Relaxed structures: Fm-3m TiN(100) on P63/mmc WSe2(0001)

8 cells of TiN(100) on 7 of WSe2(0001), with [01-1] along [1-100]; the film is strained by −3.5% and −4.5% in the plane and +1.5% along its normal. The learned potential PET-MAD placed the film on the substrate, for up to three pairs of terminations. DFT then relaxed up to 6 Å on each side of the interface, with the rest of the substrate held and the rest of the film rigid, and the same atoms of each slab alone.

The strained slab of Fm-3m TiN(100) alone (48 N and 48 Ti atoms), relaxed in r2SCAN+rVV10:
96
Lattice="0 5.7146 0 -11.5476 -2.8573 0 0 0 24" pbc="T T F"
N -11.08 -2.4 6.56
N -11.08 0.457 6.56
N -8.193 0.457 6.56
N -5.306 0.457 6.561
N -2.419 0.457 6.561
N -8.193 3.314 6.56
N -5.306 3.314 6.561
N -2.419 3.314 6.561
Ti -9.636 -0.972 6.772
Ti -6.75 -0.972 6.772
Ti -9.636 1.886 6.772
Ti -6.75 1.886 6.772
Ti -3.863 1.886 6.772
Ti -0.976 1.886 6.772
Ti -3.863 4.743 6.772
Ti -0.976 4.743 6.772
Ti -11.08 -2.4 8.822
N -9.636 -0.972 8.766
N -6.75 -0.972 8.766
Ti -11.08 0.457 8.822
Ti -8.193 0.457 8.822
Ti -5.306 0.457 8.823
Ti -2.419 0.457 8.822
N -9.636 1.886 8.766
N -6.75 1.886 8.766
N -3.863 1.886 8.766
N -0.976 1.886 8.766
Ti -8.193 3.314 8.822
Ti -5.306 3.314 8.822
Ti -2.419 3.314 8.823
N -3.863 4.743 8.766
N -0.976 4.743 8.766
Ti -9.636 -0.972 10.873
Ti -6.749 -0.972 10.873
Ti -9.636 1.886 10.873
Ti -6.749 1.886 10.873
Ti -3.863 1.886 10.873
Ti -0.976 1.886 10.873
Ti -3.863 4.743 10.873
Ti -0.976 4.743 10.873
N -11.08 -2.4 10.959
N -11.08 0.457 10.959
N -8.193 0.457 10.959
N -5.306 0.457 10.959
N -2.419 0.457 10.959
N -8.193 3.314 10.959
N -5.306 3.314 10.959
N -2.419 3.314 10.959
Ti -11.08 -2.4 13.088
N -9.636 -0.972 13.06
N -6.749 -0.972 13.06
Ti -11.08 0.458 13.088
Ti -8.193 0.458 13.088
Ti -5.306 0.458 13.088
Ti -2.419 0.458 13.088
N -9.636 1.885 13.06
N -6.749 1.885 13.06
N -3.862 1.885 13.06
N -0.975 1.885 13.06
Ti -8.193 3.315 13.088
Ti -5.306 3.315 13.088
Ti -2.419 3.315 13.088
N -3.862 4.742 13.06
N -0.975 4.742 13.06
N -11.081 -2.402 15.216
Ti -9.639 -0.973 15.197
Ti -6.752 -0.973 15.197
N -11.081 0.456 15.216
N -8.194 0.456 15.216
N -5.307 0.456 15.216
N -2.42 0.456 15.216
Ti -9.639 1.884 15.197
Ti -6.752 1.884 15.197
Ti -3.865 1.885 15.197
Ti -0.978 1.885 15.197
N -8.194 3.313 15.216
N -5.307 3.313 15.216
N -2.42 3.313 15.216
Ti -3.865 4.742 15.197
Ti -0.978 4.742 15.197
Ti -11.08 -2.401 17.237
Ti -11.08 0.456 17.237
Ti -8.193 0.456 17.237
Ti -5.306 0.456 17.237
Ti -2.42 0.456 17.237
Ti -8.193 3.313 17.237
Ti -5.306 3.313 17.237
Ti -2.42 3.313 17.237
N -9.636 -0.971 17.466
N -6.75 -0.971 17.466
N -9.636 1.886 17.466
N -6.75 1.886 17.466
N -3.863 1.886 17.466
N -0.976 1.886 17.466
N -3.863 4.743 17.466
N -0.976 4.743 17.466
